Relaxed surfaces of CdCa3O8 (P2)

Miller indices refer to the conventional cell with roughly a = 6.7 Å, b = 3.6 Å, c = 7.0 Å, beta = 118.2°. A slab's termination, or an adsorbate's site, needn't be the most stable one. Unless it was free, the lattice is the bulk crystal's, which may come from another functional.

A (10-1) slab (6 Ca, 2 Cd and 16 O atoms), relaxed in r2SCAN with the first 12 atoms held:
24
Lattice="3.6359 0 0 0 7.1055 0 0 0 24.9143" pbc="T T F"
O 1.332 6.877 10.413
O 0.529 3.357 10.482
Ca 2.339 1.88 10.992
Ca 3.14 5.433 10.992
O 0.529 0.404 11.502
O 1.332 3.989 11.572
O 2.342 1.637 13.343
O 3.112 5.222 13.375
Ca 0.518 0.208 13.908
Cd 1.19 3.761 13.908
O 3.112 2.299 14.442
O 2.342 5.884 14.474
O 3.045 1.401 7.516
O 2.284 5.08 7.487
Ca 0.472 3.562 8.075
Cd 1.176 7.097 8.096
O 2.357 2.134 8.644
O 3.109 5.593 8.638
O 1.317 3.541 16.237
O 0.568 0.034 16.276
Ca 3.165 2.077 16.809
Ca 2.329 5.638 16.791
O 1.325 0.609 17.437
O 0.534 4.164 17.358

A (10-2) slab (18 Ca, 6 Cd and 48 O atoms), relaxed in r2SCAN with the first 28 atoms held:
72
Lattice="7.2718 0 0 0 11.9678 0 0 0 25.4089" pbc="T T F"
Ca 2.339 0.221 10.973
Ca 5.975 0.221 10.973
Cd 1.19 6.204 10.973
Cd 4.826 6.204 10.973
O 0.529 1.759 11.247
O 4.165 1.759 11.247
O 3.112 7.741 11.219
O 6.748 7.741 11.219
O 1.332 1.779 12.507
O 4.968 1.779 12.507
O 2.342 7.783 12.502
O 5.977 7.783 12.502
Ca 3.14 3.323 12.704
Ca 6.776 3.323 12.704
Ca 0.518 9.307 12.704
Ca 4.154 9.307 12.704
O 1.332 4.866 12.902
O 4.968 4.866 12.902
O 2.342 10.83 12.907
O 5.977 10.83 12.907
O 0.529 4.887 14.162
O 4.165 4.887 14.162
O 3.112 10.873 14.189
O 6.748 10.873 14.189
Cd 1.19 0.441 14.436
Cd 4.826 0.441 14.436
Ca 2.339 6.425 14.436
Ca 5.975 6.425 14.436
O 6.395 1.58 7.731
O 0.703 8.237 7.727
Cd 4.477 0.451 7.807
O 3.034 2.037 7.773
Ca 6.464 6.533 7.795
O 4.396 7.412 7.777
O 4.596 10.486 8.765
O 6.3 4.531 8.863
O 0.831 7.515 9.043
Ca 2.875 8.721 8.994
Ca 0.658 2.827 9.092
O 5.002 7.573 9.137
O 2.643 1.641 9.164
O 5.958 1.607 9.176
Ca 4.315 3.278 9.341
Ca 6.633 9.296 9.351
O 1.364 10.508 9.636
O 2.18 4.65 9.71
O 4.44 10.584 10.256
O 6.39 4.605 10.36
O 3.209 4.619 10.801
O 0.477 10.667 10.823
O 6.845 2.027 14.608
O 4.113 7.946 14.586
O 2.754 2.041 15.049
O 0.804 8.03 15.152
O 5.816 1.996 15.699
O 5 8.106 15.773
Ca 0.68 3.367 16.068
Ca 2.998 9.318 16.058
O 2.322 5.038 16.233
O 6.278 5.005 16.245
Ca 4.294 3.819 16.317
O 1.366 11.04 16.272
Ca 6.511 9.893 16.415
O 4.467 11.098 16.366
O 2.664 2.115 16.546
O 0.96 8.128 16.644
Ca 2.828 0.112 17.614
O 6.67 4.608 17.636
Cd 0.841 6.194 17.602
O 0.76 11.201 17.632
O 2.76 5.066 17.678
O 4.339 10.377 17.681

A (111) slab (15 Ca, 5 Cd and 40 O atoms), relaxed in r2SCAN with the first 16 atoms held:
60
Lattice="7.6438 0 0 -1.0756 7.7605 0 0 0 26.2022" pbc="T T F"
O 4.041 5.645 11.034
O 0.174 5.664 11.071
O 3.227 3.043 12.59
O 7.025 3.102 12.627
Ca 1.308 1.66 12.821
Ca 5.129 1.659 12.823
O 3.225 0.207 13.029
O 7.028 0.272 13.058
O 2.322 6.49 13.166
O 6.135 6.55 13.151
Cd 4.272 5.181 13.29
Ca 0.388 5.111 13.382
O 2.312 3.702 13.574
O 6.088 3.721 13.612
O 1.498 1.099 15.131
O 5.296 1.159 15.167
O 2.852 6.973 7.53
O -0.945 7.068 7.552
O 2.857 4.14 7.935
O 6.74 4.104 7.918
Ca 4.812 5.536 7.868
Ca 0.972 5.573 7.863
O 6.838 2.621 8.069
O 2.967 2.66 8.064
Cd 1.12 1.341 8.224
Ca 4.902 1.24 8.313
O 1.929 7.597 8.535
O 5.7 7.535 8.579
O 4.949 4.946 10.074
O 1.123 5.044 10.102
Ca 3.021 3.583 10.273
Ca 6.856 3.583 10.269
O 1.1 2.208 10.526
O 4.941 2.152 10.477
O 1.299 0.729 10.608
O 5.112 0.676 10.61
Cd 5.998 7.137 10.804
Ca 2.119 7.063 10.862
Ca 2.31 7.476 15.371
Ca 6.147 7.476 15.377
O 4.445 4.642 15.632
O 0.425 6.026 15.57
O 4.213 6.118 15.628
O 0.59 4.549 15.686
Cd 2.553 3.265 15.839
Ca 6.31 3.171 15.965
O 0.574 1.766 16.092
O 4.346 1.773 16.146
O 6.347 6.844 17.616
O 2.48 6.962 17.693
Ca 0.626 5.471 17.898
Ca 4.458 5.508 17.876
O 2.552 3.99 18.02
O 6.351 4.063 18.126
Cd 0.785 1.275 18.32
O 6.471 2.581 18.267
Ca 4.54 1.194 18.392
O 2.634 2.553 18.44
O 5.492 7.591 18.605
O 1.574 7.494 18.77

A (110) slab (12 Ca, 4 Cd and 32 O atoms), relaxed in r2SCAN with the first 20 atoms held:
48
Lattice="6.94 0 0 3.0896 6.9916 0 0 0 26.7637" pbc="T T F"
Cd 6.94 0.619 11.291
Ca 8.485 4.183 11.403
O 5.314 2.48 11.505
O 6.931 5.97 11.514
O 6.596 2.915 12.143
O 8.189 6.439 12.17
Ca 3.47 1.216 12.272
Ca 5.015 4.711 12.269
O 3.098 3.462 13.042
O 4.716 6.947 13.043
O 0.344 0.322 13.721
O 1.84 3.829 13.759
Cd 6.94 2.51 14.396
Ca 8.485 6.074 14.508
O 3.842 0.87 14.62
O 5.314 4.371 14.611
O 6.596 4.805 15.248
O 5.1 1.338 15.275
Ca 3.47 3.107 15.377
Ca 5.015 6.602 15.375
O 1.804 0.101 7.703
Cd 3.524 5.582 7.746
O 3.095 3.608 7.88
O 6.657 4.047 8.052
Ca 1.421 2.219 8.238
O 8.707 6.982 8.453
Ca 6.486 6.254 9.021
O 6.221 1.05 9.104
Ca 4.836 2.953 9.14
O 7.083 3.926 9.408
O 3.118 1.481 9.966
O 4.658 5.117 10.034
O 1.875 1.919 10.602
O 3.415 5.443 10.695
O 3.128 5.357 16.164
O 1.761 1.766 16.293
O 7.32 2.179 16.599
O 8.808 5.786 16.782
Cd 7.09 4.341 17.567
Ca 5.529 1.003 17.692
O 4.042 2.872 17.685
O 5.711 6.168 17.73
O 3.481 0.026 18.397
O 5.133 3.333 18.45
Ca 1.832 1.676 18.636
Ca 3.39 5.103 18.572
O 0.203 0.277 18.974
O 8.545 3.834 19.003
